Relaxed surfaces of CaNbO3 (Pnma)

Miller indices refer to the conventional cell with roughly a = 5.6 Å, b = 7.8 Å, c = 5.5 Å. A slab's termination, or an adsorbate's site, needn't be the most stable one. Unless it was free, the lattice is the bulk crystal's, which may come from another functional.

A (010) slab (8 Ca, 8 Nb and 24 O atoms), relaxed in PBEsol with the first 14 atoms held:
40
Lattice="5.4639 0 0 0 5.6299 0 0 0 29.0904" pbc="T T F"
Nb 0 0 11.776
Nb 2.732 2.815 11.776
O 3.82 1.145 12.119
O 4.376 3.96 12.119
O 0.456 0.142 13.736
Ca 5.415 2.521 13.736
O 2.276 2.957 13.736
Ca 2.781 5.336 13.736
O 3.82 1.145 15.354
O 4.376 3.96 15.354
Nb 0 0 15.697
Nb 2.732 2.815 15.697
O 1.088 1.67 16.041
O 1.644 4.485 16.041
O 3.914 1.259 7.638
O 4.281 4.074 7.638
Nb 5.4 0.036 7.928
Nb 2.796 2.851 7.928
O 1.212 1.575 8.145
O 1.52 4.39 8.145
Ca 2.654 0.249 9.684
Ca 0.078 3.064 9.684
O 3.155 2.711 9.825
O 5.041 5.526 9.825
O 1.079 1.682 11.425
O 1.653 4.497 11.425
Ca 2.68 0.295 17.628
Ca 0.052 3.11 17.628
O 3.166 2.676 17.666
O 5.03 5.491 17.666
O 1.061 1.694 19.286
O 1.671 4.509 19.286
Nb 2.755 2.791 19.644
Nb 5.44 5.606 19.644
O 3.802 1.117 19.959
O 4.394 3.932 19.959
Ca 0.143 2.466 21.345
Ca 2.589 5.281 21.345
O 0.467 0.236 21.568
O 2.265 3.051 21.568

A (001) slab (8 Ca, 8 Nb and 24 O atoms), relaxed in PBEsol:
40
Lattice="5.6299 0 0 0 7.8439 0 0 0 25.3925" pbc="T T F"
O 3.823 4 7.75
O 3.823 7.766 7.75
O 0.263 1.961 8.103
Ca 2.617 1.961 8.33
Nb 5.458 0.058 8.611
Nb 5.458 3.864 8.611
Ca 2.573 5.883 8.559
O 0.156 5.883 8.832
O 1.681 0.294 9.691
O 1.681 3.628 9.691
O 4.622 0.267 10.37
O 4.622 3.655 10.37
O 2.998 5.883 10.856
Ca 0.361 1.961 11.331
Nb 2.843 3.935 11.315
Ca 5.426 5.883 11.277
Nb 2.843 7.831 11.315
O 2.726 1.961 11.757
O 1.165 4.255 12.409
O 1.165 7.511 12.409
O 3.98 4.255 12.984
O 3.98 7.511 12.984
O 5.541 1.961 13.635
Ca 3.176 1.961 14.061
Nb 0.028 3.935 14.077
Ca 2.611 5.883 14.115
Nb 0.028 7.831 14.077
O 0.183 5.883 14.536
O 1.807 0.267 15.022
O 1.807 3.655 15.022
O 4.496 0.294 15.701
O 4.496 3.628 15.701
O 2.971 5.883 16.561
Nb 2.643 0.058 16.781
Nb 2.643 3.864 16.781
Ca 5.388 5.883 16.834
Ca 5.432 1.961 17.063
O 3.078 1.961 17.289
O 1.009 4 17.643
O 1.009 7.766 17.643

A (100) slab (8 Ca, 8 Nb and 24 O atoms), relaxed in PBEsol:
40
Lattice="5.4639 0 0 0 7.8439 0 0 0 25.755" pbc="T T F"
O 1.746 4.053 7.771
O 1.746 7.713 7.771
Ca 2.656 1.961 8.478
O 5.035 5.883 8.512
Nb 0.138 3.975 8.697
Nb 0.138 7.791 8.697
O 0.299 1.961 8.773
Ca 2.783 5.883 8.818
O 3.82 0.316 9.765
O 3.82 3.606 9.765
O 0.986 4.225 10.444
O 0.986 7.541 10.444
Ca 5.377 1.961 11.156
O 3.162 5.883 11.292
O 2.29 1.961 11.546
Nb 2.732 3.931 11.451
Nb 2.732 7.835 11.451
Ca 0.013 5.883 11.831
O 4.358 0.321 12.618
O 4.358 3.601 12.618
O 1.626 4.243 13.137
O 1.626 7.522 13.137
Ca 2.745 1.961 13.924
O 5.022 5.883 14.209
Nb 0 0.009 14.304
Nb 0 3.913 14.304
O 0.43 1.961 14.463
Ca 2.645 5.883 14.599
O 3.718 0.303 15.311
O 3.718 3.619 15.311
O 1.088 4.238 15.99
O 1.088 7.528 15.99
Ca 0.051 1.961 16.937
O 3.031 5.883 16.982
Nb 2.87 0.053 17.058
Nb 2.87 3.869 17.058
O 2.303 1.961 17.243
Ca 5.388 5.883 17.277
O 4.478 0.131 17.984
O 4.478 3.791 17.984

A (101) slab (12 Ca, 12 Nb and 36 O atoms), relaxed in PBEsol with the first 20 atoms held:
60
Lattice="7.8439 0 0 0 7.8454 0 0 0 25.4882" pbc="T T F"
O 1.961 3.355 11.431
O 4.266 1.604 11.475
O 7.5 1.604 11.475
O 5.883 7.074 11.629
Nb 0 3.571 11.857
Nb 3.922 3.571 11.857
Nb 0 7.493 11.857
Nb 3.922 7.493 11.857
O 1.961 0.067 12.085
O 0.344 5.537 12.239
O 3.578 5.537 12.239
O 5.883 3.786 12.283
Ca 5.883 1.727 13.577
Ca 5.883 5.719 13.648
O 0.344 3.13 13.801
O 3.578 3.13 13.801
O 4.266 7.816 13.834
O 7.5 7.816 13.834
Ca 1.961 5.228 13.987
Ca 1.961 1.374 14.057
O 4.087 5.605 7.679
O 7.678 5.605 7.679
O 1.961 7.526 7.673
O 5.883 3.438 7.786
Nb 3.942 3.681 8.034
Nb 7.824 3.681 8.034
Nb 0.053 7.522 8.011
Nb 3.869 7.522 8.011
O 1.961 3.782 8.184
O 5.883 7.677 8.218
O 0.118 1.682 8.289
O 3.804 1.682 8.289
Ca 5.883 1.754 9.608
Ca 5.883 5.719 9.58
Ca 1.961 1.513 9.883
O 4.207 4.001 9.921
O 7.559 4.001 9.921
O 0.305 7.175 9.891
O 3.616 7.175 9.891
Ca 1.961 5.358 10.031
O 4.276 5.424 15.346
O 7.49 5.424 15.346
O 1.961 7.214 15.294
O 5.883 3.015 15.477
Nb 0.003 3.471 15.794
Nb 3.918 3.471 15.794
Nb 3.938 7.372 15.797
Nb 7.828 7.372 15.797
O 1.961 3.892 15.995
O 0.323 1.498 16.212
O 3.599 1.498 16.212
O 5.883 7.601 16.314
Ca 5.883 1.904 17.466
Ca 5.883 5.483 17.464
O 0.476 6.891 17.634
O 3.446 6.891 17.634
O 4.325 3.827 17.658
O 7.441 3.827 17.658
Ca 1.961 0.795 17.762
Ca 1.961 5.188 17.862

A (110) slab (12 Ca, 12 Nb and 36 O atoms), relaxed in PBEsol with the first 22 atoms held:
60
Lattice="5.4639 0 0 0 9.6552 0 0 0 28.7412" pbc="T T F"
Nb 0 0.097 12.084
Nb 2.732 4.924 12.084
O 4.376 5.871 12.814
Ca 2.781 7.987 12.988
O 3.187 3.248 13.112
O 3.82 0.485 13.214
O 1.088 1.349 13.24
O 0.456 8.242 13.343
Ca 0.049 3.502 13.466
O 1.644 5.619 13.641
Nb 2.732 1.738 14.371
Nb 0 6.566 14.371
O 3.82 7.512 15.101
Ca 5.415 9.629 15.275
O 5.008 4.89 15.399
O 4.376 2.127 15.501
O 1.644 2.991 15.527
O 2.276 0.228 15.63
Ca 2.683 5.144 15.753
O 1.088 7.26 15.928
Nb 0 3.379 16.657
Nb 2.732 8.207 16.657
Nb 4.983 6.863 8.086
O 4.368 2.686 8.309
O 4.03 8.637 8.264
Ca 2.626 4.155 8.414
O 3.211 6.296 8.419
O 1.061 7.889 8.724
O 0.287 5.156 8.804
Ca 0.21 0.397 8.939
O 1.52 2.378 9.231
Nb 5.349 3.323 9.73
Nb 2.818 7.985 9.693
O 3.7 4.169 10.534
O 4.958 1.629 10.838
Ca 0.091 6.404 10.936
O 1.701 9.36 10.89
O 4.337 8.514 11.013
O 2.363 6.626 11.064
Ca 2.657 1.86 11.166
O 0.997 4.104 11.399
O 4.339 9.207 17.305
Ca 2.934 1.543 17.551
O 3.2 6.508 17.626
O 3.79 3.732 17.761
O 1.056 4.652 17.761
O 0.475 1.879 17.866
O 1.695 8.896 18.24
Ca 5.454 6.913 18.296
Nb 2.68 5.095 19.023
Nb 0.324 0.336 19.235
Ca 5.334 3.507 19.672
O 4.097 1.476 19.843
O 1.583 6.318 19.85
O 4.277 5.466 19.88
O 4.898 8.471 19.896
O 2.075 3.573 20.248
Ca 2.818 8.053 20.28
Nb 2.402 1.725 20.682
O 1.561 0.095 21.025

A (121) slab (16 Ca, 16 Nb and 48 O atoms), relaxed in PBEsol:
80
Lattice="7.8454 0 0 -0.2347 11.0915 0 0 0 25.7892" pbc="T T F"
O 3.726 1.795 7.849
O 7.616 3.746 7.843
O 7.454 9.41 7.774
O 3.964 7.406 7.864
O 1.955 5.414 8.266
Ca 5.664 2.915 8.642
Ca 1.937 2.984 8.586
Nb 3.994 0.21 8.826
O 6.035 0.538 8.781
Nb 0.006 5.371 8.759
Nb 3.809 5.754 8.757
O 1.883 10.669 8.755
Nb -0.179 10.931 8.775
Ca 5.895 8.164 8.86
Ca 2.066 8.355 8.866
O 5.831 5.605 8.992
O 0.169 7.215 9.705
O 4.214 9.543 9.846
O 0.595 1.568 9.901
O 3.667 3.969 9.909
O 0.374 4.497 10.439
O 3.444 6.697 10.407
O 3.814 1.07 10.536
O 7.468 10.006 10.469
O 6.01 2.809 10.983
Ca 1.839 0.112 11.402
Ca 5.869 0.185 11.367
O 5.856 7.794 11.45
Nb 0.12 2.748 11.491
Nb 4.05 2.845 11.53
Nb -0.016 8.254 11.469
Nb 3.924 8.357 11.496
O 1.954 8.792 11.463
Ca 6.184 5.418 11.591
Ca 2.175 5.337 11.772
O 2.078 2.804 12.01
O 7.66 1.111 12.637
O 4.276 4.502 12.641
O 0.382 6.659 12.608
O 4.337 9.887 12.737
O 7.548 3.982 13.052
O 7.609 9.367 13.148
O 4.46 1.667 13.152
O 3.658 7.21 13.181
O 1.962 11.066 13.78
Ca 1.865 8.532 14.017
Ca 5.701 8.451 14.198
Nb 4.154 0.029 14.298
O 2.086 5.078 14.327
Nb 0.116 5.512 14.293
Nb 4.056 5.616 14.32
O 6.03 6.075 14.339
Nb -0.01 11.024 14.26
Ca 6.251 2.593 14.422
Ca 2.435 2.666 14.387
O 5.875 11.06 14.807
O 0.461 1.708 15.253
O 4.417 3.864 15.32
O 0.596 7.172 15.382
O 3.666 9.373 15.351
O 3.68 1.21 15.888
O 7.671 4.326 15.943
O 0.373 9.9 15.881
O 3.871 6.654 16.084
O 6.054 8.265 16.797
Ca 1.974 5.515 16.924
Ca 5.991 5.705 16.93
O 6.085 2.24 17.008
Nb 0.28 2.568 16.963
Nb 4.219 2.938 17.014
O 2.157 3.201 17.034
Nb 0.231 8.115 17.032
Nb 4.034 8.498 17.03
Ca 6.221 10.954 17.147
Ca 2.103 10.886 17.203
O 2.085 8.456 17.523
O 0.549 0.983 17.941
O 0.076 6.464 17.926
O 4.269 10.124 17.946
O 4.431 4.46 18.015

A (111) slab (12 Ca, 12 Nb and 36 O atoms), relaxed in PBEsol with the first 24 atoms held:
60
Lattice="7.8454 0 0 3.8054 8.7693 0 0 0 25.5908" pbc="T T F"
O 2.201 0.48 11.017
O 7.64 4.072 11.066
Nb 0.235 0.002 11.205
Nb 4.157 0.002 11.205
O 4.48 4.701 11.344
O 9.919 8.293 11.393
O 4.577 1.858 11.878
Ca 10.228 6.065 12.234
Ca 6.237 6.033 12.297
O 7.865 1.565 12.463
O 2.201 3.373 12.464
O 4.48 7.595 12.79
Nb 4.157 3.51 12.959
Nb 8.08 3.51 12.959
O 7.64 8.194 13.127
O 6.114 3.646 13.454
O 8.295 5.454 13.455
Ca 2.078 0.987 13.621
Ca 5.932 0.955 13.684
O 3.738 5.162 14.039
O 10.047 7.496 14.524
O 3.834 2.319 14.574
Nb 4.157 7.018 14.712
Nb 8.08 7.018 14.712
O 5.948 0.827 7.018
Nb 7.427 1.824 7.722
O 2.486 1.243 7.809
Nb 4.333 1.69 7.816
O 8.156 6.709 8.079
O 8.146 3.542 8.37
Ca 9.974 7.814 8.842
Ca 6.197 7.861 8.78
O 3.984 3.336 8.864
O 5.977 5.276 9.003
Nb 7.938 5.305 9.293
O 4.593 0.639 9.386
O 7.654 1.066 9.496
Nb 4.112 5.2 9.519
O 9.948 5.305 9.752
Ca 1.906 2.685 9.911
O 4.214 7.181 9.977
Ca 5.971 2.739 10.263
O 7.566 6.87 10.641
O 8.475 2.957 14.858
O 6.117 6.559 14.928
O 0.823 0.129 15.261
Ca 6.562 4.364 15.839
O 6.217 1.487 16.022
Ca 2.455 4.487 16.047
O 8.571 5.921 16.203
O 7.867 8.581 16.175
Nb 4.221 1.882 16.361
O 3.818 6.504 16.544
Nb 8.172 1.83 16.648
O 2.329 1.861 16.888
O 4.582 3.599 16.898
Ca 10.055 8.003 16.927
Ca 5.748 8.044 17.024
O 7.776 3.379 17.47
O 7.99 0.371 17.852

A (012) slab (16 Ca, 16 Nb and 48 O atoms), relaxed in PBEsol:
80
Lattice="5.6299 0 0 0 16.6121 0 0 0 25.8794" pbc="T T F"
O 4.309 15.991 7.633
O 0.239 5.794 8.139
Ca 5.222 13.888 8.114
O 2.11 1.285 8.419
O 1.145 12.236 8.472
Nb 2.825 16.104 8.713
O 4.464 2.848 8.791
O 5.6 9.382 8.764
Nb 0.469 7.369 8.925
O 4.102 11.889 8.899
Ca 5.615 0.983 9.012
O 2.388 7.572 9.005
Ca 3.276 9.585 9.239
O 1.152 15.187 9.32
Nb 0.115 11.186 9.597
Nb 2.864 2.671 9.703
O 3.862 14.822 9.93
Ca 5.355 4.625 10.039
O 2.865 4.663 10.089
O 4.682 7.144 10.264
Ca 2.577 12.912 10.33
O 1.043 2.619 10.694
O 1.749 10.577 10.652
Nb 2.697 6.542 10.754
O 0.184 12.811 10.891
Nb 5.624 14.807 11.057
O 4.477 10.321 11.174
O 5.465 0.15 11.286
O 3.792 2.411 11.427
Ca 3.144 0.004 11.874
O 2.606 8.254 11.87
Ca 0.125 8.474 11.884
O 1.134 5.924 11.97
O 1.656 14.778 12.176
Nb 5.597 1.902 12.251
Nb 2.772 10.211 12.39
O 3.86 5.738 12.492
O 2.92 12.177 12.658
O 4.44 14.562 12.661
Ca 2.528 3.88 12.844
Ca 5.343 11.943 13.035
O 1.625 1.261 13.218
O 0.105 3.646 13.221
O 1.045 10.085 13.388
Nb 5.587 5.612 13.489
Nb 2.782 13.921 13.628
O 4.471 1.045 13.703
O 3.949 9.899 13.91
Ca 2.94 7.349 13.996
O 5.421 7.569 14.01
Ca 0.33 15.819 14.006
O 0.977 13.412 14.453
O 2.651 15.673 14.594
O 1.662 5.501 14.705
Nb 2.809 1.016 14.822
O 2.999 3.012 14.989
Nb 5.512 9.281 15.125
O 4.564 5.246 15.227
O 3.858 13.204 15.185
Ca 5.392 2.911 15.55
O 1.867 8.679 15.615
O 0.05 11.16 15.791
Ca 2.54 11.198 15.84
O 1.047 1.001 15.949
Nb 0.049 13.152 16.177
Nb 2.93 4.637 16.282
O 3.967 0.636 16.559
Ca 0.461 6.238 16.64
O 5.203 8.251 16.874
Ca 2.8 14.839 16.867
O 1.288 3.934 16.98
Nb 3.284 8.454 16.954
O 2.785 6.44 17.115
O 1.649 12.975 17.088
Nb 0.01 16.331 17.167
O 3.96 3.587 17.407
O 4.925 14.538 17.46
O 3.054 10.029 17.74
Ca 2.407 1.935 17.765
O 1.494 16.444 18.246

A (210) slab (16 Ca, 16 Nb and 48 O atoms), relaxed in PBEsol with the first 30 atoms held:
80
Lattice="5.4639 0 0 0 16.6674 0 0 0 25.4871" pbc="T T F"
Ca 2.683 0.155 11.098
O 3.82 2.612 11.121
Ca 0.049 8.489 11.098
O 4.376 10.946 11.121
Nb 2.732 6.544 11.484
Nb 0 14.878 11.484
O 1.088 2.142 11.847
O 1.644 10.476 11.847
Ca 5.415 4.599 11.87
Ca 2.781 12.933 11.87
O 2.276 4.746 12.28
O 0.456 13.08 12.28
O 4.376 6.607 12.678
O 3.82 14.941 12.678
Nb 2.732 2.852 12.809
Nb 0 11.186 12.809
O 1.644 7.431 12.94
O 1.088 15.765 12.94
O 3.187 0.959 13.338
O 5.008 9.292 13.338
Ca 0.049 1.106 13.748
Ca 2.683 9.44 13.748
O 4.376 3.563 13.771
O 3.82 11.896 13.771
Nb 0 7.495 14.134
Nb 2.732 15.828 14.134
O 1.644 3.093 14.497
Ca 2.781 5.55 14.52
O 1.088 11.427 14.497
Ca 5.415 13.883 14.52
O 4.657 6.918 7.316
O 3.539 15.252 7.316
Nb 2.807 0.28 7.878
O 1.721 5.409 7.945
Nb 5.388 8.614 7.878
O 1.011 13.743 7.945
O 4.148 1.481 8.614
Ca 2.724 7.408 8.593
O 4.048 9.815 8.614
Ca 0.008 15.742 8.593
Nb 0.116 5.901 8.749
Nb 2.616 14.234 8.749
O 1.459 1.073 9.06
O 1.273 9.407 9.06
Ca 2.676 3.745 9.213
Ca 0.056 12.078 9.213
O 0.422 3.792 9.654
O 2.31 12.126 9.654
O 3.807 5.691 9.964
O 4.389 14.025 9.964
Nb 5.412 1.929 10.103
Nb 2.784 10.263 10.103
O 1.036 6.449 10.435
O 1.696 14.783 10.435
O 5.021 0.025 10.774
O 3.175 8.359 10.774
O 0.515 5.732 14.976
O 2.217 14.066 14.976
O 3.8 7.444 15.324
O 4.396 15.778 15.324
O 1.55 0.05 15.522
O 1.182 8.384 15.522
Nb 0.031 3.874 15.616
Nb 2.701 12.208 15.616
O 5.019 1.934 15.954
O 3.177 10.268 15.954
O 3.859 4.504 16.282
O 4.337 12.838 16.282
Ca 2.739 2.404 16.518
Ca 5.456 10.738 16.518
Nb 5.195 0.119 16.76
Nb 3.001 8.453 16.76
O 1.101 3.961 17.091
O 1.631 12.295 17.091
Ca 0.226 6.701 17.207
Ca 2.506 15.035 17.207
O 3.564 0.385 17.599
O 4.632 8.718 17.599
O 2.108 7.422 17.957
O 0.624 15.755 17.957
